Relaxed surfaces of FeTaRu2 (Fm-3m)

Miller indices refer to the conventional cell with roughly a = 6.2 Å. A slab's termination, or an adsorbate's site, needn't be the most stable one. Unless it was free, the lattice is the bulk crystal's, which may come from another functional.

A (110) slab (5 Fe, 10 Ru and 5 Ta atoms, net moment 21.7 μB), relaxed in r2SCAN:
20
Lattice="4.3482 0 0 0 6.1493 0 0 0 23.5964" pbc="T T F"
Fe 0 0 7.403
Ta 0 3.075 7.508
Ru 2.174 1.506 7.562
Ru 2.174 4.643 7.562
Ta 2.174 0 9.616
Ru 0 1.546 9.622
Fe 2.174 3.075 9.599
Ru 0 4.603 9.622
Fe 0 0 11.798
Ru 2.174 1.543 11.798
Ta 0 3.075 11.798
Ru 2.174 4.606 11.798
Ta 2.174 0 13.98
Ru 0 1.546 13.975
Fe 2.174 3.075 13.998
Ru 0 4.603 13.975
Ru 2.174 1.506 16.034
Ru 2.174 4.643 16.034
Ta 0 3.075 16.089
Fe 0 0 16.193

A (331) slab (16 Fe, 32 Ru and 16 Ta atoms, net moment 72.3 μB), relaxed in r2SCAN:
64
Lattice="4.3482 0 0 0 18.9534 0 0 0 26.186" pbc="T T F"
Fe 0 18.838 7.598
Ru 0 7.855 7.938
Ru 2.174 17.439 7.958
Ta 2.174 6.446 8.308
Ta 0 15.907 8.258
Ru 0 4.918 8.648
Ru 2.174 14.427 8.639
Fe 2.174 3.465 8.812
Fe 0 12.931 8.83
Ru 0 2.002 9.236
Ru 2.174 11.514 9.303
Ta 2.174 0.539 9.492
Ta 0 9.969 9.542
Ru 2.174 8.496 9.909
Ru 0 17.937 9.933
Fe 0 6.976 10.253
Fe 2.174 16.452 10.276
Ru 2.174 5.482 10.64
Ru 0 14.958 10.641
Ta 0 3.968 10.986
Ta 2.174 13.452 10.981
Ru 2.174 2.501 11.333
Ru 0 11.959 11.342
Fe 0 1 11.658
Fe 2.174 10.49 11.659
Ru 0 8.992 12.008
Ru 2.174 18.462 12.014
Ta 2.174 7.498 12.375
Ta 0 16.971 12.405
Ru 0 5.997 12.726
Ru 2.174 15.465 12.737
Fe 2.174 4.495 13.098
Fe 0 13.959 13.088
Ru 0 2.989 13.449
Ru 2.174 12.458 13.46
Ta 2.174 1.483 13.781
Ta 0 10.956 13.811
Ru 2.174 9.463 14.178
Ru 0 18.946 14.172
Fe 0 7.965 14.527
Fe 2.174 17.454 14.528
Ru 2.174 6.495 14.844
Ru 0 15.954 14.853
Ta 0 5.002 15.205
Ta 2.174 14.486 15.2
Ru 2.174 3.497 15.545
Ru 0 12.973 15.546
Fe 0 2.002 15.91
Fe 2.174 11.479 15.933
Ru 2.174 0.517 16.253
Ru 0 9.959 16.277
Ta 2.174 8.486 16.644
Ta 0 17.916 16.694
Ru 0 6.94 16.883
Ru 2.174 16.452 16.95
Fe 2.174 5.524 17.356
Fe 0 14.99 17.374
Ru 0 4.028 17.547
Ru 2.174 13.537 17.538
Ta 2.174 2.547 17.928
Ta 0 12.009 17.878
Ru 0 1.016 18.228
Ru 2.174 10.6 18.248
Fe 2.174 18.57 18.588

A (111) slab (6 Fe, 12 Ru and 6 Ta atoms, net moment 27.3 μB), relaxed in r2SCAN:
24
Lattice="4.3482 0 0 0 7.5313 0 0 0 25.5509" pbc="T T F"
Fe 0 7.449 7.617
Ru 0 2.383 8.463
Ru 2.174 6.351 8.469
Ta 2.174 1.286 9.221
Ta 0 4.992 9.247
Ru 2.174 3.803 10.101
Ru 0 7.515 10.145
Fe 0 2.5 10.98
Fe 2.174 6.281 10.994
Ru 2.174 1.256 11.882
Ru 0 5.017 11.88
Ta 0 0 12.775
Ta 2.174 3.766 12.775
Ru 0 2.515 13.671
Ru 2.174 6.275 13.669
Fe 2.174 1.25 14.557
Fe 0 5.031 14.571
Ru 0 0.016 15.405
Ru 2.174 3.728 15.45
Ta 0 2.539 16.304
Ta 2.174 6.245 16.329
Ru 2.174 1.18 17.082
Ru 0 5.148 17.088
Fe 0 0.082 17.934

A (211) slab (9 Fe, 18 Ru and 9 Ta atoms, net moment 42 μB), relaxed in r2SCAN:
36
Lattice="4.3482 0 0 0 10.6509 0 0 0 24.9418" pbc="T T F"
Fe 0 0.08 7.56
Ru 0 2.702 7.619
Ta 0 5.427 7.618
Ru 0 8.025 7.585
Fe 2.174 7.163 8.602
Ta 2.174 1.808 8.672
Ru 2.174 4.532 8.701
Ru 2.174 9.802 8.693
Ta 0 8.884 9.937
Ru 0 0.894 9.974
Fe 0 3.536 9.961
Ru 0 6.216 9.96
Ru 2.174 2.654 11.203
Ta 2.174 5.323 11.224
Ru 2.174 7.984 11.214
Fe 2.174 10.643 11.19
Ta 0 1.775 12.471
Ru 0 4.436 12.465
Fe 0 7.101 12.471
Ru 0 9.765 12.477
Ru 2.174 0.896 13.739
Ru 2.174 6.217 13.727
Ta 2.174 8.878 13.718
Fe 2.174 3.558 13.752
Fe 0 0.014 14.981
Ru 0 2.657 14.968
Ta 0 5.317 15.005
Ru 0 7.985 14.981
Ru 2.174 4.399 16.249
Ru 2.174 9.669 16.241
Ta 2.174 1.742 16.27
Fe 2.174 7.038 16.34
Ru 0 0.849 17.322
Ta 0 8.774 17.324
Fe 0 3.47 17.382
Ru 0 6.176 17.357
